Relaxed structures from a DFT study of a Si vacancy near the interface of SiO2 on the polar faces of 4H-SiC

They can include metastable forms and reference structures, such as a clean host or a free molecule. Learned potentials proposed many of the starting structures, and made any amorphous part.

A periodic cell (C91H8O63Si119, charge -1, net moment 3 μB), relaxed in r2SCAN:
281
Lattice="11.0972 0 0 -0.4268 11.089 0 -0.8096 0.6209 25.9901" pbc="T T T"
C 4.049 4.609 0.507
C 3.158 7.607 0.646
C 4.929 1.609 0.654
C 0.965 5.272 0.725
C 6.144 6.837 0.704
C 8.269 8.996 0.719
C 10.844 0.068 0.795
C 7.96 1.011 0.756
C 1.879 2.343 0.774
C 10.011 3.014 0.797
C 7.025 3.861 0.776
C 9.176 6.034 0.81
C 0.174 8.26 0.823
C 5.31 9.795 0.807
C 2.315 10.534 0.78
Si 3.617 2.871 1.243
Si 2.742 5.831 1.182
Si 5.729 5.103 1.298
Si 4.872 8.063 1.349
Si 7.043 10.294 1.309
Si 1.451 0.624 1.413
Si 6.594 2.149 1.358
Si 0.603 3.55 1.389
Si 8.732 4.287 1.39
Si -0.237 6.554 1.448
Si 7.848 7.286 1.365
Si 1.878 8.798 1.375
Si 9.971 9.449 1.427
Si 4.034 11.018 1.38
Si 9.631 1.327 1.524
C 2.744 5.826 3.128
C 6.592 2.126 3.241
C 3.613 2.873 3.167
C 5.714 5.083 3.191
C 7.857 7.276 3.228
C 4.868 8.057 3.227
C 7.057 10.287 3.232
C 1.458 0.629 3.295
C 0.62 3.58 3.26
C 8.731 4.322 3.255
C -0.227 6.53 3.285
C 1.879 8.795 3.268
C 9.985 9.457 3.305
C 4.038 11.016 3.255
C 9.604 1.347 3.361
Si 5.304 3.364 3.845
Si 2.336 4.111 3.823
Si 7.429 5.564 3.846
Si 4.443 6.324 3.826
Si 6.183 0.403 3.875
Si 3.18 1.154 3.868
Si 0.213 1.878 3.936
Si 8.3 2.604 3.896
Si 10.444 4.816 3.885
Si 1.477 7.05 3.864
Si 6.594 8.54 3.852
Si 3.588 9.29 3.879
Si 0.558 9.993 3.948
Si 9.558 7.732 4.03
Si 8.771 10.694 3.967
C 5.314 3.371 5.745
C 2.346 4.128 5.734
C 7.441 5.568 5.727
C 4.454 6.341 5.728
C 1.479 7.073 5.75
C 6.587 8.559 5.739
C 6.213 0.397 5.763
C 3.191 1.163 5.768
C 0.214 1.912 5.807
C 8.303 2.612 5.774
C 10.436 4.831 5.754
C 3.56 9.311 5.768
C 0.44 10.035 5.884
C 8.893 10.674 5.887
Si -0.311 6.617 6.312
Si 7.96 7.317 6.297
Si 1.475 0.68 6.422
Si 9.604 1.399 6.404
Si 6.594 2.131 6.377
Si 3.614 2.894 6.385
Si 0.641 3.65 6.379
Si 8.731 4.36 6.361
Si 5.738 5.117 6.352
Si 2.752 5.856 6.377
Si 4.879 8.071 6.366
Si 1.837 8.801 6.402
Si 7.08 10.243 6.407
Si 4.052 11.017 6.391
C 10.113 9.937 6.56
C 10.033 9.615 8.096
C 8.735 4.378 8.243
C 5.735 5.13 8.239
C -0.211 6.611 8.227
C 7.873 7.359 8.214
C 1.493 0.703 8.305
C 9.585 1.425 8.27
C 6.587 2.143 8.262
C 3.621 2.905 8.287
C 0.649 3.655 8.26
C 2.765 5.86 8.276
C 4.887 8.081 8.262
C 1.912 8.816 8.282
C 7.021 10.298 8.288
C 4.044 11.036 8.289
Si 10.044 3.139 8.85
Si 7 3.879 8.831
Si 9.169 6.148 8.795
Si 0.185 8.34 8.83
Si 8.328 9.072 8.831
Si -0.226 0.215 8.894
Si 7.883 0.938 8.91
Si 4.89 1.669 8.935
Si 1.917 2.433 8.925
Si 4.042 4.632 8.91
Si 1.052 5.383 8.891
Si 6.181 6.859 8.863
Si 3.191 7.583 8.908
Si 5.318 9.797 8.914
Si 2.338 10.544 8.911
C 10.058 3.122 10.714
C 6.989 3.87 10.687
C 9.165 6.139 10.657
C 0.184 8.335 10.747
C 7.885 0.946 10.823
C 1.914 2.436 10.834
C 4.044 4.632 10.823
C 1.057 5.369 10.814
C 6.17 6.853 10.775
C 3.194 7.589 10.818
C 8.322 9.074 10.753
C 5.318 9.803 10.822
C 2.334 10.549 10.802
C -0.66 11.3 10.793
C 4.886 1.671 10.869
Si 8.737 4.382 11.096
Si 1.479 0.7 11.406
Si 9.594 1.451 11.445
Si 6.612 2.187 11.446
Si 5.777 5.119 11.383
Si 2.767 5.866 11.449
Si -0.257 6.592 11.368
Si 7.892 7.327 11.358
Si 1.892 8.822 11.398
Si 10.02 9.57 11.382
Si 7.035 10.298 11.419
Si 3.608 2.925 11.497
Si 0.609 3.651 11.453
Si 4.906 8.078 11.454
Si 4.029 11.018 11.474
C 8.742 4.364 12.823
C 1.481 0.701 13.268
C 5.82 5.103 13.271
C -0.281 6.562 13.281
C 7.906 7.3 13.267
C 1.877 8.817 13.282
C 10.021 9.583 13.258
C 7.029 10.298 13.317
C 9.589 1.476 13.433
C 6.626 2.198 13.385
C 0.569 3.65 13.415
C 2.787 5.88 13.362
C 4.922 8.075 13.405
C 4.024 11 13.402
C 3.588 2.942 13.466
Si 10.2 4.822 13.845
Si 7.641 5.467 13.792
Si 9.6 7.839 13.834
Si 8.361 2.906 13.881
Si 4.557 6.32 13.922
Si 1.421 7.095 13.888
Si 0.621 10.066 13.88
Si 8.734 10.8 13.925
Si 6.177 0.446 13.957
Si 3.168 1.168 13.963
Si 0.229 1.897 13.995
Si 5.354 3.434 13.962
Si 2.252 4.217 14.042
Si 6.667 8.548 13.952
Si 3.557 9.234 14.023
C 8.725 4.442 15.148
H 1.256 7.167 15.336
O 9.543 7.965 15.47
O 0.674 10.228 15.533
O 6.07 0.446 15.578
O 2.962 1.044 15.599
O 5.515 3.641 15.6
O 4.79 6.182 15.558
O 6.991 8.581 15.591
O 3.323 8.956 15.647
O 8.738 10.538 15.562
O 0.431 1.676 15.663
O 2.002 4.492 15.666
Si 8.49 9.024 16.122
Si 1.534 0.56 16.222
H 8.706 4.486 16.234
Si 5.189 4.932 16.52
Si 6.223 0.755 17.139
H 10.394 1.741 17.099
Si 2.403 5.144 17.1
O 2.44 6.761 17.1
Si 3.078 8.257 17.104
O 7.446 1.792 17.324
O 3.887 4.587 17.418
O 4.883 1.457 17.743
O 6.281 5.296 17.654
O 8.759 8.963 17.693
O 4.541 8.189 17.78
O 1.223 11.512 17.826
O 6.084 10.412 17.86
O 10.012 1.524 17.961
O 2.092 9.115 18.064
O 1.506 4.59 18.33
Si 8.604 2.153 18.392
O 8.727 3.775 18.52
Si 5.581 9.073 18.628
O 8.955 6.484 18.695
Si 8.394 7.992 18.927
Si 1.481 10.335 18.94
O 6.781 8.069 19.034
Si 4.56 2.219 19.141
Si 5.886 5.046 19.247
O 2.997 2.608 19.278
O 5.495 3.488 19.403
Si 8.706 5.08 19.483
Si 1.885 3.709 19.653
H 4.836 5.938 19.726
O 0.071 10.022 19.658
O 8.157 1.455 19.785
O 4.858 9.56 19.975
O 7.23 5.237 20.133
O 0.528 3.001 20.189
O 2.513 10.678 20.164
O 4.976 1.169 20.289
O 9.049 8.593 20.263
O 9.801 4.867 20.645
Si 4.066 10.771 20.671
Si 10.093 9.69 20.821
O 2.435 4.655 20.879
Si 8.667 1.164 21.288
Si -0.514 3.6 21.295
O 9.252 10.983 21.311
O 9.528 2.471 21.731
O 1.05 6.696 21.759
O -0.241 9.011 22.078
O 7.349 0.929 22.219
Si 1.654 5.247 22.182
O 4.526 10.667 22.22
O 0.415 4.212 22.493
Si 0.186 7.624 22.771
Si 5.625 11.513 23.083
O 9.962 6.768 23.202
O 2.533 5.505 23.511
O 5.215 1.556 23.842
O 8.84 4.422 24.109
O 1.131 7.907 24.058
O 4.085 3.676 24.224
O 9.766 1.992 24.336
O 5.073 5.966 24.314
O 3.919 8.152 24.278
O 6.663 8.226 24.292
O 8.704 10.345 24.349
O 6.162 10.631 24.308
O 2.615 1.555 24.379
O 2.387 10.097 24.353
O -0.005 11.202 24.359
Si 9.591 5.846 24.478
Si 3.671 5.155 24.62
Si 4.066 2.183 24.766
Si 5.308 7.489 24.835
Si 2.431 8.542 24.791
Si 7.309 9.646 24.86
Si 1.494 11.294 24.932
Si 9.629 11.588 24.922
Si 8.802 3.086 25.066
O 7.448 2.104 25.341
O -0.089 5.632 25.279
O 8.546 6.736 25.349
H 0.987 2.959 25.669
H 6.245 4.466 25.672
H -0.66 8.849 25.718
H 4.486 10.435 25.704

A periodic cell (C91H8O63Si119, charge +2), relaxed in HSE06:
281
Lattice="11.0972 0 0 -0.4268 11.089 0 -0.8096 0.6209 25.9901" pbc="T T T"
C 4.043 4.61 0.516
C 4.926 1.611 0.665
C 0.961 5.273 0.745
C 6.14 6.838 0.728
C 3.152 7.611 0.66
C 8.262 9.001 0.734
C 10.842 0.069 0.821
C 7.962 1.02 0.762
C 1.876 2.344 0.79
C 10.008 3.013 0.824
C 7.021 3.862 0.79
C 9.175 6.036 0.821
C 0.174 8.261 0.847
C 5.312 9.8 0.821
C 2.314 10.538 0.797
Si 3.618 2.872 1.239
Si 2.742 5.832 1.178
Si 5.718 5.1 1.293
Si 4.865 8.068 1.344
Si 7.043 10.307 1.306
Si 1.452 0.626 1.416
Si 6.587 2.149 1.359
Si 0.601 3.549 1.395
Si 8.727 4.283 1.391
Si 7.841 7.289 1.35
Si 1.882 8.807 1.376
Si 9.964 9.453 1.407
Si 4.033 11.025 1.38
Si 9.629 1.329 1.531
Si -0.24 6.555 1.45
C 2.738 5.83 3.137
C 6.589 2.125 3.25
C 3.607 2.874 3.175
C 5.707 5.082 3.199
C 4.865 8.061 3.235
C 7.06 10.293 3.248
C 1.454 0.632 3.308
C 0.618 3.584 3.275
C 8.725 4.319 3.268
C -0.232 6.532 3.323
C 7.852 7.276 3.257
C 1.876 8.804 3.288
C 9.981 9.447 3.33
C 4.037 11.019 3.264
C 9.606 1.346 3.377
Si 5.298 3.359 3.843
Si 2.338 4.111 3.823
Si 7.414 5.542 3.838
Si 4.438 6.326 3.82
Si 6.58 8.556 3.833
Si 6.178 0.407 3.876
Si 3.181 1.156 3.866
Si 0.213 1.883 3.933
Si 8.291 2.595 3.891
Si 10.434 4.797 3.881
Si 1.491 7.059 3.851
Si 9.549 7.722 3.898
Si 3.593 9.299 3.878
Si 0.561 10.009 3.939
Si 8.771 10.706 3.961
C 5.309 3.36 5.744
C 2.343 4.131 5.735
C 7.435 5.551 5.727
C 4.444 6.346 5.724
C 1.454 7.093 5.743
C 6.618 8.56 5.727
C 6.217 0.388 5.765
C 3.185 1.151 5.768
C 0.212 1.913 5.808
C 8.3 2.589 5.772
C 10.422 4.826 5.757
C 3.566 9.31 5.769
C 0.392 10.021 5.898
C 8.93 10.628 5.902
Si -0.203 6.51 6.348
Si 7.818 7.266 6.323
Si 1.482 0.712 6.439
Si 9.616 1.421 6.418
Si 6.585 2.121 6.388
Si 3.61 2.89 6.395
Si 0.654 3.637 6.389
Si 8.719 4.326 6.377
Si 5.708 5.094 6.361
Si 2.758 5.846 6.387
Si 4.867 8.067 6.375
Si 1.854 8.813 6.426
Si 7.074 10.256 6.433
Si 4.056 11.017 6.404
C 10.125 9.975 6.576
C 10.034 9.61 8.033
C 8.731 4.37 8.238
C 5.732 5.13 8.231
C -0.237 6.629 8.192
C 7.907 7.361 8.172
C 1.495 0.704 8.3
C 9.581 1.42 8.263
C 6.584 2.14 8.258
C 3.621 2.905 8.283
C 0.647 3.655 8.254
C 2.76 5.864 8.269
C 4.897 8.083 8.253
C 1.925 8.82 8.281
C 7.015 10.303 8.289
C 4.046 11.038 8.287
Si 6.991 3.871 8.837
Si 9.164 6.126 8.808
Si 0.209 8.353 8.833
Si 8.316 9.092 8.833
Si -0.215 0.255 8.907
Si 7.874 0.944 8.928
Si 1.925 2.44 8.941
Si 10.045 3.138 8.86
Si 4.039 4.628 8.921
Si 1.06 5.373 8.901
Si 6.171 6.851 8.867
Si 3.201 7.582 8.92
Si 5.312 9.801 8.929
Si 2.35 10.549 8.926
Si 4.888 1.671 8.952
C 9.167 6.138 10.64
C 10.059 3.115 10.704
C 6.987 3.867 10.675
C 0.185 8.333 10.723
C 8.325 9.072 10.729
C 7.884 0.947 10.817
C 1.914 2.44 10.827
C 4.044 4.634 10.814
C 1.052 5.375 10.795
C 6.182 6.856 10.753
C 3.2 7.591 10.807
C 5.318 9.804 10.816
C 2.338 10.55 10.795
C -0.662 11.291 10.773
C 4.885 1.672 10.866
Si 8.734 4.375 11.086
Si 1.485 0.701 11.404
Si 5.78 5.117 11.381
Si -0.258 6.592 11.37
Si 7.897 7.325 11.359
Si 1.898 8.824 11.398
Si 10.021 9.565 11.377
Si 7.034 10.3 11.421
Si 9.589 1.45 11.456
Si 6.61 2.187 11.457
Si 3.609 2.927 11.51
Si 0.607 3.65 11.459
Si 2.77 5.868 11.45
Si 4.911 8.082 11.459
Si 4.033 11.02 11.487
C 8.745 4.362 12.802
C 1.479 0.701 13.248
C 7.909 7.296 13.245
C 10.022 9.58 13.233
C 5.825 5.106 13.251
C 2.787 5.88 13.343
C -0.28 6.561 13.26
C 1.876 8.816 13.265
C 7.031 10.297 13.302
C 9.59 1.473 13.415
C 6.628 2.2 13.374
C 0.568 3.652 13.395
C 4.926 8.074 13.386
C 4.025 10.998 13.395
C 3.588 2.945 13.456
Si 10.199 4.821 13.83
Si 7.644 5.463 13.776
Si 9.601 7.838 13.821
Si 8.362 2.908 13.868
Si 4.56 6.319 13.915
Si 1.422 7.094 13.879
Si 6.672 8.546 13.941
Si 0.622 10.068 13.868
Si 8.735 10.792 13.917
Si 6.178 0.448 13.962
Si 3.166 1.167 13.96
Si 0.231 1.896 13.988
Si 5.357 3.439 13.958
Si 2.249 4.221 14.041
Si 3.557 9.23 14.024
C 8.729 4.442 15.118
H 1.25 7.162 15.324
O 9.547 7.96 15.444
O 4.8 6.18 15.534
O 0.667 10.233 15.505
O 8.745 10.52 15.537
O 6.078 0.457 15.571
O 2.949 1.039 15.58
O 0.432 1.676 15.637
O 5.527 3.657 15.578
O 1.98 4.506 15.645
O 7.003 8.572 15.562
O 3.315 8.94 15.628
Si 8.496 9.011 16.113
Si 1.525 0.557 16.215
H 8.713 4.484 16.203
Si 5.185 4.936 16.516
Si 6.221 0.757 17.144
H 10.401 1.799 17.113
Si 2.391 5.149 17.09
O 2.432 6.763 17.064
Si 3.068 8.257 17.102
O 7.453 1.779 17.324
O 3.871 4.582 17.378
O 6.263 5.298 17.649
O 4.885 1.469 17.733
O 8.758 8.942 17.674
O 4.526 8.201 17.775
O 6.065 10.409 17.845
O 1.211 11.5 17.81
O 10.013 1.548 17.958
O 2.071 9.112 18.043
O 1.504 4.597 18.32
Si 8.603 2.165 18.392
O 8.71 3.787 18.502
Si 5.573 9.075 18.627
O 8.948 6.483 18.704
Si 8.387 7.989 18.924
Si 1.472 10.327 18.931
O 6.777 8.076 19.02
Si 4.549 2.225 19.133
Si 5.872 5.049 19.246
O 2.988 2.613 19.265
O 5.476 3.495 19.397
Si 8.69 5.078 19.481
Si 1.881 3.714 19.643
H 4.819 5.943 19.718
O 0.07 10.022 19.661
O 8.17 1.473 19.791
O 4.864 9.563 19.978
O 7.215 5.237 20.127
O 2.512 10.666 20.145
O 0.526 3.012 20.185
O 4.96 1.171 20.277
O 9.041 8.603 20.251
O 9.775 4.848 20.648
Si 4.059 10.772 20.654
Si 10.085 9.691 20.812
O 2.43 4.661 20.871
Si 8.677 1.167 21.285
Si -0.517 3.596 21.288
O 9.246 10.977 21.319
O 9.547 2.457 21.755
O 1.058 6.702 21.775
O -0.258 9.007 22.078
O 7.358 0.933 22.226
Si 1.649 5.242 22.168
O 4.518 10.682 22.211
O 0.408 4.219 22.488
Si 0.186 7.631 22.765
Si 5.626 11.514 23.06
O 9.973 6.773 23.235
O 2.527 5.487 23.514
O 5.225 1.542 23.866
O 1.123 7.92 24.069
O 8.826 4.437 24.159
O 4.11 3.679 24.253
O 5.072 5.968 24.346
O 3.918 8.156 24.312
O 6.67 8.218 24.331
O 6.159 10.628 24.3
O 2.612 1.568 24.405
O 9.768 1.999 24.376
O 2.396 10.106 24.382
O 8.708 10.342 24.39
O -0.005 11.206 24.391
Si 9.593 5.855 24.492
Si 3.666 5.154 24.606
Si 4.074 2.18 24.761
Si 5.304 7.491 24.842
Si 2.423 8.548 24.786
Si 7.3 9.653 24.853
Si 1.498 11.303 24.936
Si 9.627 11.591 24.929
Si 8.796 3.09 25.082
O -0.104 5.638 25.329
O 7.452 2.105 25.381
O 8.566 6.751 25.388
H 0.981 2.956 25.686
H 6.237 4.469 25.685
H -0.652 8.842 25.742
H 4.497 10.444 25.717

A periodic cell (C91H8O63Si119, charge +1, net moment 1 μB), relaxed in HSE06:
281
Lattice="11.0972 0 0 -0.4268 11.089 0 -0.8096 0.6209 25.9901" pbc="T T T"
C 4.041 4.607 0.517
C 4.926 1.608 0.667
C 0.958 5.27 0.749
C 6.138 6.835 0.728
C 3.15 7.606 0.658
C 8.261 8.998 0.737
C 10.839 0.065 0.826
C 7.959 1.017 0.763
C 1.874 2.34 0.792
C 10.006 3.011 0.826
C 7.02 3.86 0.791
C 9.172 6.033 0.823
C 5.308 9.796 0.817
C 2.312 10.535 0.797
C 0.17 8.258 0.851
Si 3.615 2.868 1.246
Si 2.739 5.829 1.184
Si 5.718 5.097 1.298
Si 4.863 8.065 1.348
Si 7.038 10.303 1.311
Si 1.45 0.622 1.426
Si 6.587 2.146 1.366
Si 0.599 3.545 1.402
Si 8.726 4.281 1.398
Si 7.84 7.287 1.358
Si 1.88 8.801 1.381
Si 9.963 9.449 1.429
Si 4.031 11.021 1.385
Si 9.625 1.325 1.54
Si -0.244 6.553 1.46
C 2.736 5.825 3.137
C 3.607 2.872 3.175
C 5.705 5.08 3.2
C 4.863 8.057 3.233
C 7.053 10.29 3.24
C 1.454 0.626 3.31
C 6.587 2.124 3.252
C 0.615 3.578 3.278
C 8.724 4.317 3.27
C -0.237 6.531 3.326
C 7.849 7.274 3.254
C 1.877 8.797 3.281
C 9.978 9.443 3.343
C 4.034 11.017 3.263
C 9.601 1.341 3.378
Si 5.297 3.357 3.848
Si 2.335 4.106 3.828
Si 7.413 5.542 3.842
Si 4.436 6.324 3.823
Si 6.578 8.554 3.834
Si 6.176 0.404 3.878
Si 3.178 1.154 3.875
Si 0.209 1.873 3.944
Si 8.292 2.593 3.901
Si 10.433 4.795 3.887
Si 1.487 7.056 3.854
Si 9.541 7.718 3.933
Si 3.59 9.296 3.879
Si 0.566 9.998 3.962
Si 8.76 10.7 3.982
C 5.311 3.364 5.745
C 2.342 4.128 5.736
C 7.434 5.556 5.728
C 4.442 6.344 5.725
C 1.454 7.089 5.743
C 6.614 8.558 5.726
C 6.215 0.388 5.764
C 3.19 1.16 5.771
C 0.21 1.909 5.811
C 8.3 2.6 5.777
C 10.422 4.825 5.76
C 3.57 9.308 5.767
C 0.438 10.04 5.892
C 8.902 10.663 5.895
Si -0.2 6.509 6.349
Si 7.832 7.274 6.31
Si 1.478 0.684 6.432
Si 9.606 1.392 6.412
Si 6.589 2.122 6.385
Si 3.612 2.887 6.393
Si 0.65 3.626 6.39
Si 8.716 4.326 6.376
Si 5.71 5.096 6.359
Si 2.754 5.844 6.386
Si 4.869 8.068 6.371
Si 1.845 8.822 6.414
Si 7.088 10.258 6.419
Si 4.054 11.02 6.4
C 10.122 9.946 6.574
C 10.041 9.625 8.092
C 8.732 4.37 8.24
C 5.733 5.129 8.23
C -0.235 6.626 8.192
C 7.908 7.36 8.166
C 1.495 0.706 8.304
C 9.584 1.422 8.267
C 6.585 2.138 8.258
C 3.622 2.906 8.284
C 0.648 3.656 8.256
C 2.761 5.864 8.269
C 4.895 8.082 8.251
C 1.917 8.819 8.278
C 7.023 10.297 8.285
C 4.046 11.036 8.286
Si 6.993 3.87 8.832
Si 9.164 6.127 8.802
Si 0.189 8.361 8.833
Si 8.34 9.089 8.83
Si -0.221 0.224 8.903
Si 7.883 0.94 8.919
Si 4.889 1.669 8.945
Si 1.922 2.433 8.934
Si 10.046 3.13 8.854
Si 4.039 4.628 8.916
Si 1.058 5.373 8.894
Si 6.176 6.853 8.857
Si 3.195 7.587 8.912
Si 5.319 9.802 8.92
Si 2.343 10.55 8.918
C 9.168 6.141 10.639
C 10.06 3.119 10.704
C 6.988 3.868 10.674
C 6.184 6.858 10.749
C 0.186 8.334 10.73
C 8.325 9.073 10.735
C 7.886 0.947 10.817
C 1.915 2.442 10.827
C 4.045 4.636 10.812
C 1.052 5.377 10.793
C 3.201 7.592 10.805
C 5.32 9.806 10.813
C 2.337 10.551 10.795
C -0.659 11.302 10.786
C 4.886 1.673 10.864
Si 8.737 4.377 11.08
Si 1.481 0.704 11.402
Si 6.612 2.186 11.448
Si 5.782 5.119 11.374
Si 2.77 5.87 11.442
Si -0.257 6.597 11.366
Si 7.898 7.33 11.354
Si 4.912 8.083 11.449
Si 1.897 8.825 11.393
Si 10.023 9.573 11.375
Si 7.036 10.3 11.415
Si 9.594 1.451 11.451
Si 3.609 2.927 11.502
Si 0.607 3.652 11.452
Si 4.032 11.02 11.478
C 8.745 4.365 12.799
C 5.825 5.108 13.248
C 7.91 7.298 13.244
C 10.024 9.582 13.238
C 1.483 0.704 13.252
C 2.787 5.882 13.339
C -0.28 6.561 13.261
C 1.878 8.817 13.265
C 7.031 10.299 13.301
C 9.589 1.477 13.419
C 6.629 2.201 13.371
C 0.568 3.654 13.395
C 4.926 8.075 13.382
C 4.027 11 13.394
C 3.589 2.946 13.454
Si 10.199 4.822 13.825
Si 7.645 5.466 13.771
Si 9.602 7.84 13.818
Si 8.363 2.91 13.863
Si 4.561 6.32 13.907
Si 1.423 7.095 13.873
Si 6.673 8.548 13.935
Si 0.623 10.07 13.866
Si 8.736 10.795 13.914
Si 6.179 0.45 13.955
Si 3.168 1.169 13.957
Si 0.231 1.898 13.985
Si 5.358 3.44 13.95
Si 2.25 4.221 14.034
Si 3.558 9.232 14.017
C 8.728 4.444 15.114
H 1.256 7.16 15.319
O 9.546 7.958 15.445
O 4.797 6.182 15.531
O 0.671 10.234 15.507
O 8.742 10.522 15.539
O 6.079 0.462 15.568
O 2.953 1.043 15.582
O 0.432 1.678 15.64
O 5.525 3.657 15.575
O 1.986 4.508 15.643
O 7.001 8.572 15.561
O 3.321 8.944 15.627
Si 8.494 9.011 16.106
Si 1.528 0.559 16.21
H 8.711 4.487 16.2
Si 5.186 4.937 16.507
Si 6.221 0.757 17.138
H 10.396 1.783 17.101
Si 2.395 5.151 17.084
O 2.435 6.765 17.068
Si 3.07 8.259 17.096
O 7.448 1.783 17.329
O 3.876 4.587 17.381
O 6.266 5.299 17.643
O 4.884 1.462 17.735
O 8.756 8.941 17.67
O 4.526 8.204 17.778
O 6.07 10.409 17.841
O 1.213 11.501 17.809
O 10.012 1.547 17.953
O 2.073 9.112 18.041
O 1.508 4.602 18.318
Si 8.603 2.163 18.391
O 8.712 3.785 18.505
Si 5.576 9.078 18.624
O 8.948 6.482 18.705
Si 8.387 7.989 18.919
Si 1.475 10.328 18.928
O 6.777 8.076 19.02
Si 4.549 2.225 19.13
Si 5.871 5.048 19.237
O 2.988 2.617 19.262
O 5.479 3.494 19.389
Si 8.689 5.077 19.482
Si 1.882 3.719 19.64
H 4.819 5.942 19.71
O 0.075 10.021 19.662
O 8.174 1.471 19.791
O 4.871 9.571 19.976
O 7.212 5.237 20.123
O 2.516 10.666 20.142
O 0.526 3.017 20.178
O 9.043 8.602 20.246
O 4.957 1.177 20.281
O 9.772 4.847 20.651
Si 4.062 10.775 20.656
Si 10.088 9.687 20.812
O 2.431 4.661 20.87
Si 8.677 1.163 21.287
Si -0.516 3.596 21.287
O 9.247 10.974 21.316
O 9.551 2.454 21.752
O 1.054 6.696 21.774
O -0.259 8.999 22.076
O 7.357 0.932 22.223
Si 1.652 5.24 22.171
O 4.521 10.683 22.211
O 0.412 4.213 22.485
Si 0.184 7.625 22.77
Si 5.627 11.515 23.066
O 9.971 6.767 23.235
O 2.529 5.485 23.513
O 5.222 1.543 23.863
O 1.125 7.914 24.066
O 8.831 4.43 24.157
O 4.104 3.675 24.25
O 5.068 5.967 24.343
O 3.916 8.154 24.309
O 6.665 8.22 24.33
O 6.162 10.627 24.299
O 2.614 1.561 24.404
O 9.763 1.992 24.378
O 2.388 10.101 24.379
O 8.707 10.34 24.39
O -0.008 11.206 24.392
Si 9.59 5.851 24.499
Si 3.665 5.151 24.614
Si 4.072 2.178 24.767
Si 5.302 7.489 24.847
Si 2.422 8.544 24.791
Si 7.301 9.65 24.862
Si 1.494 11.299 24.942
Si 9.625 11.587 24.941
Si 8.796 3.086 25.089
O -0.105 5.642 25.331
O 7.447 2.106 25.38
O 8.557 6.743 25.386
H 0.978 2.952 25.688
H 6.239 4.465 25.687
H -0.664 8.843 25.746
H 4.488 10.439 25.714
